Relaxed point defects in YGaPt2 (P63/mmc)

Each is one defect in a periodic cell, named by the atoms that it adds and removes. Nearby atoms may have rearranged, and its site needn't be the most stable one. Unless it was free, the lattice is the bulk crystal's, which may come from another functional.

One interstitial He atom (Ga6HePt12Y6), relaxed in r2SCAN with the lattice free:
25
Lattice="-6.5448 -3.7786 0 6.5448 -3.7786 0 0 0 9.1237" pbc="T T T"
Ga 0 -7.518 0.175
Pt -2.161 -6.27 0.696
Pt 2.161 -6.27 0.696
Pt 0 -2.456 0.696
Y -4.327 -5.02 2.22
Y 0 -4.957 2.22
Y 4.327 -5.02 2.22
Pt -2.161 -6.27 3.744
Pt 2.161 -6.27 3.744
Pt 0 -2.456 3.744
Ga 0 -7.518 4.265
Ga -2.182 -3.739 4.535
Ga 2.181 -3.739 4.535
Pt -4.34 -5.012 5.244
Pt 0 -4.972 5.244
Pt 4.339 -5.012 5.244
He 0 -7.518 6.782
Y -2.196 -6.25 6.782
Y 2.195 -6.25 6.782
Y 0 -2.496 6.782
Pt -4.34 -5.012 8.32
Pt 0 -4.972 8.32
Pt 4.339 -5.012 8.32
Ga -2.182 -3.739 9.029
Ga 2.181 -3.739 9.029
